Relaxed structures from a DFT study of the aqueous cleavage of the Ge-Ge bond of GeHF2-GeH3 (a cluster model of germanium) by HF2⁻; 3 further explicit waters

They can include metastable forms and fragments. Learned potentials proposed many of the starting structures.

The reactants' complex (4 F, 2 Ge, 11 H and 3 O atoms, charge -1, singlet), relaxed in B3LYP-D4 in a continuum of water:
20
pbc="F F F"
F 1.834 -0.952 -1.471
Ge 1.107 0.579 -0.761
F 1.821 1.673 -2.024
Ge -1.266 0.406 -1.258
F -0.842 -2.953 0.898
F 0.181 -0.919 1.232
O 0.302 2.869 0.408
O -0.508 1.299 2.521
O 0.575 -3.459 -1.439
H 2.025 0.806 0.434
H -1.541 -1.035 -1.711
H -1.558 1.395 -2.401
H -2.083 0.764 -0.014
H -0.383 -2.006 1.067
H -0.03 2.412 1.22
H -0.482 3.284 0.015
H -0.269 0.43 2.113
H 0.059 1.377 3.302
H 0.031 -3.373 -0.63
H 1.028 -2.596 -1.501

The products' complex (4 F, 2 Ge, 11 H and 3 O atoms, charge -1, singlet), relaxed in B3LYP-D4 in a continuum of water:
20
pbc="F F F"
F 0.597 2.856 0.368
Ge 0.878 1.777 -1.13
F 1.173 0.547 -2.542
Ge -0.733 0.645 2.913
F -1.35 -2.582 1.428
F 2.155 0.911 -0.224
O 1.421 -2.063 -1.989
O -0.998 -1.656 -0.783
O -0.767 1.056 -0.944
H 1.256 2.951 -2.024
H -1.858 0.892 1.892
H -1.253 -0.286 4.024
H -0.306 1.986 3.535
H 0.471 -0.007 2.217
H 1.414 -1.118 -2.268
H 1.386 -2.572 -2.813
H -0.143 -1.944 -1.194
H -1.183 -2.179 0.514
H -1.21 1.453 -0.175
H -0.95 -0.666 -0.804

An intermediate (4 F, 2 Ge, 11 H and 3 O atoms, charge -1, singlet), relaxed in B3LYP-D4 in a continuum of water:
20
pbc="F F F"
F -0.366 -0.724 2.697
Ge -0.181 -1.606 0.983
F -0.246 -2.36 -0.825
Ge 1.929 -0.49 0.49
F -0.352 2.887 -0.15
F -1.746 -0.769 0.54
O -1.455 1.127 -1.354
O -0.144 2.001 2.535
O 0.093 -0.574 -2.78
H -0.496 -2.976 1.594
H 2.825 -1.469 -0.29
H 1.665 0.756 -0.368
H 2.62 -0.084 1.803
H -1.695 0.47 -0.663
H -0.86 0.61 -1.962
H -0.8 2.131 -0.694
H -0.207 2.243 1.592
H -0.236 1.024 2.563
H -0.33 -0.892 -3.591
H -0.019 -1.304 -2.123

An intermediate (4 F, 2 Ge, 11 H and 3 O atoms, charge -1, singlet), relaxed in B3LYP-D4 in a continuum of water:
20
pbc="F F F"
F 0.536 3.462 -0.908
Ge 0.332 1.61 -1.015
F 0.128 1.526 0.788
Ge -1.753 1.536 -2.269
F -1.772 -1.613 0.477
F -1.068 -1.916 2.631
O 0.2 -0.615 -0.927
O 1.138 -0.364 2.575
O 2.374 -1.515 0.423
H 1.788 1.323 -1.388
H -2.776 0.725 -1.459
H -1.474 0.846 -3.614
H -2.254 2.971 -2.496
H -1.425 -1.775 1.578
H -0.571 -0.977 -0.41
H 1.01 -1 -0.499
H 0.811 0.372 2.022
H 0.349 -0.944 2.682
H 2.015 -1.174 1.283
H 2.412 -2.478 0.527

An intermediate (4 F, 2 Ge, 11 H and 3 O atoms, charge -1, singlet), relaxed in B3LYP-D4 in a continuum of water:
20
pbc="F F F"
F -2.152 2.975 -0.415
Ge -1.259 1.727 0.738
F -2.029 0.202 -0.35
Ge 0.778 1.738 -0.617
F -0.402 0.339 1.972
F -0.565 3.152 1.835
O 1.57 -1.166 1.442
O -1.045 -1.771 -1.624
O 0.938 -2.676 -0.418
H -2.501 1.591 1.637
H 2.045 1.678 0.27
H 0.876 3.042 -1.447
H 0.869 0.561 -1.614
H 1.208 -2.019 0.388
H -1.416 -0.973 -1.136
H 0.69 -3.537 -0.038
H 2.284 -0.579 1.146
H -0.775 -1.443 -2.496
H 0.091 -2.286 -0.931
H 0.796 -0.556 1.658

An intermediate (4 F, 2 Ge, 11 H and 3 O atoms, charge -1, singlet), relaxed in B3LYP-D4 in a continuum of water:
20
pbc="F F F"
F -2.483 0.654 3.084
Ge -1.49 0.108 1.714
F -2.319 -1.533 1.791
Ge 1.411 -2.296 -0.258
F -0.862 1.879 1.573
F -2.345 0.403 0.162
O 1.436 2.312 0.289
O -1.241 0.81 -2.314
O 1.241 0.582 -1.611
H -0.082 -0.447 1.837
H 0.056 -3.096 -0.024
H 1.947 -2.431 1.235
H 2.237 -3.521 -0.854
H 1.328 -0.386 -1.172
H -1.524 0.101 -2.913
H 0.273 0.661 -1.928
H 0.611 2.183 0.816
H -1.718 0.644 -1.474
H 1.357 1.263 -0.85
H 2.165 2.113 0.898
